Relaxed point defects in GaInTeO6 (P321)

Each is one defect in a periodic cell, named by the atoms that it adds and removes. Nearby atoms may have rearranged, and its site needn't be the most stable one. Unless it was free, the lattice is the bulk crystal's, which may come from another functional.

In in place of one Te atom (Ga9In10O54Te8, charge -2, atomic moments summing to 0.8 μB), loosely relaxed in r2SCAN:
81
Lattice="8.6927 0 -4.6289 -4.3463 7.5281 -4.6289 4.3463 7.5281 4.6289" pbc="T T T"
Te 1.662 7.534 -6.957
Te 5.712 9.884 -6.979
Te 5.673 5.196 -6.924
O 4.364 4.212 -5.905
O 7.129 4.402 -5.915
O 0.253 6.679 -5.931
O 1.412 9.147 -5.946
O 7.184 9.26 -5.925
O 5.648 11.525 -5.911
O 2.942 6.731 -5.808
O 5.72 6.708 -5.754
O 4.389 9.176 -5.844
Ga 4.345 7.574 -4.67
In 7.137 2.725 -4.64
In 2.731 4.835 -4.599
Ga -4.336 7.525 -4.623
In -1.209 7.503 -4.629
In 7.484 7.557 -4.635
In 2.789 10.255 -4.643
In 7.126 12.338 -4.628
O 3.076 8.47 -3.676
O 7.281 0.809 -3.515
O 4.357 5.93 -3.485
O -2.947 8.373 -3.524
O 5.784 8.354 -3.517
O 8.695 13.445 -3.49
O 2.787 3.073 -3.382
O 8.762 3.365 -3.368
O 5.64 3.557 -3.385
O 1.339 5.783 -3.444
O 0.144 8.429 -3.369
O 7.139 10.636 -3.362
O 4.435 10.897 -3.356
O -1.54 5.814 -3.337
O 7.191 5.821 -3.331
O 8.929 8.387 -3.318
O 1.318 11.092 -3.341
O 5.79 13.44 -3.343
Ga 4.337 2.502 -2.358
Ga 0.019 5.028 -2.363
Te 1.333 2.317 -2.321
Ga 8.68 5.033 -2.294
Te 5.677 5.199 -2.315
In 1.869 7.517 -2.32
Te 10.342 7.531 -2.299
Te 5.673 9.846 -2.324
Ga 0.057 10.015 -2.271
Ga 8.675 10.044 -2.324
Ga 4.368 12.543 -2.282
Te 1.368 12.72 -2.287
O 2.849 1.69 -1.315
O 1.283 3.947 -1.276
O 4.434 4.148 -1.292
O 7.145 4.407 -1.281
O 0.132 6.618 -1.267
O 7.191 9.235 -1.295
O 10.118 9.154 -1.28
O 5.641 11.477 -1.27
O 0.057 11.76 -1.269
O 8.95 6.66 -1.24
O 1.361 9.249 -1.183
O 2.823 11.974 -1.235
O 0.013 1.602 -1.124
O 5.788 6.688 -1.117
O 11.62 6.735 -1.113
O 4.36 9.113 -1.148
O 1.408 14.24 -1.109
O 3.08 6.574 -0.964
In 2.79 4.799 0.007
Ga 4.341 7.481 0.032
In 7.471 7.524 0.007
In 2.726 10.211 -0.014
O 5.731 8.33 1.128
O 4.4 5.898 1.202
O 2.935 8.319 1.179
O 8.957 8.394 1.236
O 2.823 3.143 1.281
O 7.223 5.815 1.308
O 1.402 5.925 1.299
O 4.351 10.785 1.298
O 1.263 11.094 1.288
